Relaxed surfaces of LaInB2O6 (R-3)

Miller indices refer to the conventional cell with roughly a = 5.0 Å, c = 16.9 Å. A slab's termination, or an adsorbate's site, needn't be the most stable one. Unless it was free, the lattice is the bulk crystal's, which may come from another functional.

A (10-14) slab (8 B, 4 In, 4 La and 24 O atoms), relaxed in r2SCAN:
40
Lattice="4.9987 0 0 0 8.0502 0 0 0 26.5909" pbc="T T F"
O 1.091 4.085 8.081
O 4.537 7.724 8.224
O 1.5 0.958 8.621
B 0.103 0.802 8.716
O 3.785 4.554 8.736
La 2.463 6.674 8.729
In 2.535 2.803 8.925
B 0.158 4.651 8.905
O 4.37 1.763 9.429
O 0.651 5.501 9.89
O 1.987 2.935 10.976
O 3.125 6.949 11.005
B 2.384 3.977 11.79
In 4.912 5.982 11.806
O 1.033 7.832 11.766
B 2.405 7.777 11.847
La 4.852 1.978 11.876
O 3.728 4.164 12.007
O 1.486 4.675 12.551
O 3.097 0.54 12.709
O 4.401 6.248 13.882
O 1.014 2.113 14.04
O 3.77 2.624 14.584
La 2.646 4.81 14.715
B 0.094 7.062 14.744
In 2.586 0.806 14.785
B 0.115 2.811 14.801
O 1.467 7.007 14.825
O 0.512 3.854 15.615
O 4.373 7.89 15.586
O 1.848 1.288 16.701
O 3.128 5.025 17.162
B 2.341 2.137 17.686
In 4.963 3.985 17.666
La 0.036 0.115 17.862
O 3.714 2.234 17.854
B 2.397 5.987 17.874
O 0.999 5.83 17.97
O 2.961 7.115 18.367
O 1.408 2.703 18.51

A (01-12) slab (6 B, 3 In, 3 La and 18 O atoms), relaxed in r2SCAN:
30
Lattice="4.9987 0 0 0 6.3102 0 0 0 29.3199" pbc="T T F"
O 1.19 5.889 9.326
B 4.893 5.716 9.642
O 4.011 0.49 9.767
O 4.329 4.49 10.014
La 4.932 2.338 10.849
In 2.553 5.522 10.82
O 1.968 3.522 11.569
O 1.023 0.365 11.992
O 3.732 6.157 12.57
B 2.51 3.073 12.77
B 0.09 6.046 12.782
O 3.886 3.008 12.862
O 1.734 2.589 13.781
O 0.555 5.416 13.915
La 2.499 0.37 14.66
In 0 3.526 14.66
O 4.444 1.635 15.404
O 3.265 4.462 15.539
B 4.909 1.005 16.538
O 1.113 4.043 16.458
B 2.488 3.978 16.55
O 1.266 0.894 16.75
O 3.976 0.376 17.328
O 3.031 3.529 17.751
In 2.446 1.529 18.5
La 0.067 4.713 18.471
O 0.669 2.561 19.306
O 0.988 0.251 19.553
B 0.106 1.335 19.678
O 3.809 1.162 19.994
